Relaxed surfaces of Lu2GaCo3 (P63/mmc)

Miller indices refer to the conventional cell with roughly a = 5.1 Å, c = 8.5 Å. A slab's termination, or an adsorbate's site, needn't be the most stable one. Unless it was free, the lattice is the bulk crystal's, which may come from another functional.

A (10-12) slab (18 Co, 6 Ga and 12 Lu atoms, net moment 15.4 μB), relaxed in RPBE:
36
Lattice="5.1738 0 0 0 12.2328 0 0 0 24.1814" pbc="T T F"
Lu 0 3.321 7.83
Lu 2.587 10.142 8.313
Co 1.233 0.498 8.411
Co 3.94 0.498 8.411
Co 0 5.917 8.9
Ga 0 8.443 8.906
Ga 2.587 2.489 9.13
Lu 2.587 6.755 9.366
Co 0 10.989 9.518
Co 1.248 4.308 10.132
Co 3.926 4.308 10.132
Lu 0 1.707 10.568
Lu 2.587 12.082 10.73
Co 1.379 9.354 10.944
Co 3.795 9.354 10.944
Lu 0 6.7 11.405
Co 2.587 2.66 11.812
Ga 2.587 5.22 12.091
Ga 0 11.336 12.091
Co 2.587 7.78 12.369
Lu 0 3.74 12.776
Co 1.379 1.085 13.238
Co 3.795 1.085 13.238
Lu 2.587 10.59 13.452
Lu 0 8.733 13.613
Co 1.248 6.132 14.049
Co 3.926 6.132 14.049
Co 0 11.684 14.663
Lu 2.587 3.684 14.815
Ga 2.587 7.951 15.052
Ga 0 1.997 15.276
Co 0 4.523 15.282
Co 1.233 9.941 15.77
Co 3.94 9.941 15.77
Lu 2.587 0.297 15.868
Lu 0 7.118 16.352

A (10-12) slab with N added as an adsorbate (18 Co, 6 Ga, 12 Lu and 1 N atoms, net moment 12.8 μB), relaxed in RPBE with the first 23 atoms held:
37
Lattice="5.1738 0 0 0 12.2328 0 0 0 24.1814" pbc="T T F"
Lu 0 3.321 6.58
Lu 2.587 10.142 7.063
Co 1.233 0.498 7.161
Co 3.94 0.498 7.161
Co 0 5.917 7.65
Ga 0 8.443 7.656
Ga 2.587 2.489 7.88
Lu 2.587 6.755 8.116
Co 0 10.989 8.268
Co 1.248 4.308 8.882
Co 3.926 4.308 8.882
Lu 0 1.707 9.318
Lu 2.587 12.082 9.48
Co 1.379 9.354 9.694
Co 3.795 9.354 9.694
Lu 0 6.7 10.155
Co 2.587 2.66 10.562
Ga 2.587 5.22 10.841
Ga 0 11.336 10.841
Co 2.587 7.78 11.119
Lu 0 3.74 11.526
Co 1.379 1.085 11.988
Co 3.795 1.085 11.988
Lu 2.585 10.583 12.215
Lu 5.172 8.732 12.363
Co 1.258 6.112 12.817
Co 3.915 6.114 12.817
Co 0 11.688 13.406
Lu 2.589 3.603 13.542
Ga 2.583 7.943 13.791
Ga 0.004 1.998 13.992
Co 0.002 4.535 14.035
Co 1.289 9.879 14.611
Co 3.874 9.877 14.613
Lu 2.589 0.216 14.667
Lu 5.168 7.153 15.103
N 5.167 11.021 15.083

A (10-12) slab with N added as an adsorbate (18 Co, 6 Ga, 12 Lu and 1 N atoms, net moment 14 μB), relaxed in RPBE with the first 23 atoms held:
37
Lattice="5.1738 0 0 0 12.2328 0 0 0 24.1814" pbc="T T F"
Lu 0 3.321 6.58
Lu 2.587 10.142 7.063
Co 1.233 0.498 7.161
Co 3.94 0.498 7.161
Co 0 5.917 7.65
Ga 0 8.443 7.656
Ga 2.587 2.489 7.88
Lu 2.587 6.755 8.116
Co 0 10.989 8.268
Co 1.248 4.308 8.882
Co 3.926 4.308 8.882
Lu 0 1.707 9.318
Lu 2.587 12.082 9.48
Co 1.379 9.354 9.694
Co 3.795 9.354 9.694
Lu 0 6.7 10.155
Co 2.587 2.66 10.562
Ga 2.587 5.22 10.841
Ga 0 11.336 10.841
Co 2.587 7.78 11.119
Lu 0 3.74 11.526
Co 1.379 1.085 11.988
Co 3.795 1.085 11.988
Lu 0 8.752 12.314
Lu 2.587 10.643 12.261
Co 1.265 6.133 12.82
Co 3.909 6.133 12.82
Co 0 11.604 13.409
Lu 2.587 3.648 13.522
Ga 2.587 7.99 13.747
Ga 0 1.98 14.014
Co 0 4.563 14.032
Lu 2.587 0.41 14.735
Co 1.258 9.909 14.682
Co 3.916 9.909 14.682
Lu 0 7.21 15.098
N 2.587 10.639 15.558
